Relaxed point defects in BiCo2O6 (P-31m)

Each is one defect in a periodic cell, named by the atoms that it adds and removes. Nearby atoms may have rearranged, and its site needn't be the most stable one. Unless it was free, the lattice is the bulk crystal's, which may come from another functional.

One O vacancy (Bi8Co16O47, net moment 14 μB), relaxed in r2SCAN:
71
Lattice="9.7265 0 0 -4.8633 -8.4234 0 2.4316 -4.2117 -9.227" pbc="T T T"
O 6.319 -11.025 -7.954
O -0.925 -10.106 -7.986
O 3.925 -10.005 -7.965
O 1.818 -8.401 -7.951
O 6.71 -8.441 -7.958
O 3.938 -6.74 -8
O 1.453 -5.81 -7.955
O 1.511 -11.051 -7.896
O 8.794 -6.835 -7.95
O 6.38 -5.798 -7.9
O 9.098 -4.207 -7.941
Co 0.015 -11.151 -6.861
Co 4.838 -11.22 -6.918
Co 7.258 -9.858 -6.938
Co 2.454 -9.785 -6.91
Co 7.325 -7.058 -6.903
Co 2.393 -6.982 -6.949
Co 4.881 -5.696 -6.869
Co 9.706 -5.613 -6.913
O 3.274 -5.694 -5.977
O 5.422 -4.214 -6.012
O 3.341 -11.029 -5.884
O 5.754 -9.976 -5.905
O -1.743 -8.463 -5.932
O 3.122 -8.376 -5.945
O 5.798 -6.963 -5.858
O 0.904 -6.845 -5.893
O 8.208 -5.811 -5.866
O 10.325 -4.204 -5.902
O 3.276 -2.715 -5.949
O 0.941 -9.892 -5.846
Bi 4.859 -8.454 -4.572
Bi 0.011 -8.381 -4.58
Bi 2.392 -4.216 -4.581
Bi 7.331 -4.209 -4.602
O 3.943 -6.815 -3.388
O 6.391 -5.779 -3.358
O 4.258 -4.178 -3.392
O 1.517 -2.619 -3.365
O 8.803 -1.621 -3.36
O -3.031 -8.418 -3.329
O 1.842 -8.422 -3.324
O -0.905 -6.875 -3.283
O 1.502 -5.822 -3.347
O -0.616 -4.239 -3.333
O 6.378 -2.615 -3.338
O 3.963 -1.522 -3.313
Co 4.863 -5.586 -2.351
Co -2.455 -7.015 -2.293
Co 2.446 -7.012 -2.32
Co 0.005 -5.632 -2.292
Co 0.005 -2.826 -2.322
Co 4.867 -2.788 -2.323
Co 2.417 -1.396 -2.299
Co 7.303 -1.413 -2.313
O 3.126 -8.42 -1.3
O 0.933 -6.851 -1.279
O 5.747 -6.813 -1.35
O -1.524 -5.792 -1.267
O 3.342 -5.754 -1.327
O 0.634 -4.22 -1.305
O 5.47 -4.196 -1.326
O 8.208 -2.653 -1.295
O 3.337 -2.636 -1.299
O 0.893 -1.592 -1.347
O 5.788 -1.576 -1.283
O -1.917 -8.42 -1.188
Bi 0.015 -8.424 -0.016
Bi 4.833 -8.415 -0.036
Bi 2.445 -4.211 -0.007
Bi 7.287 -4.207 -0.012
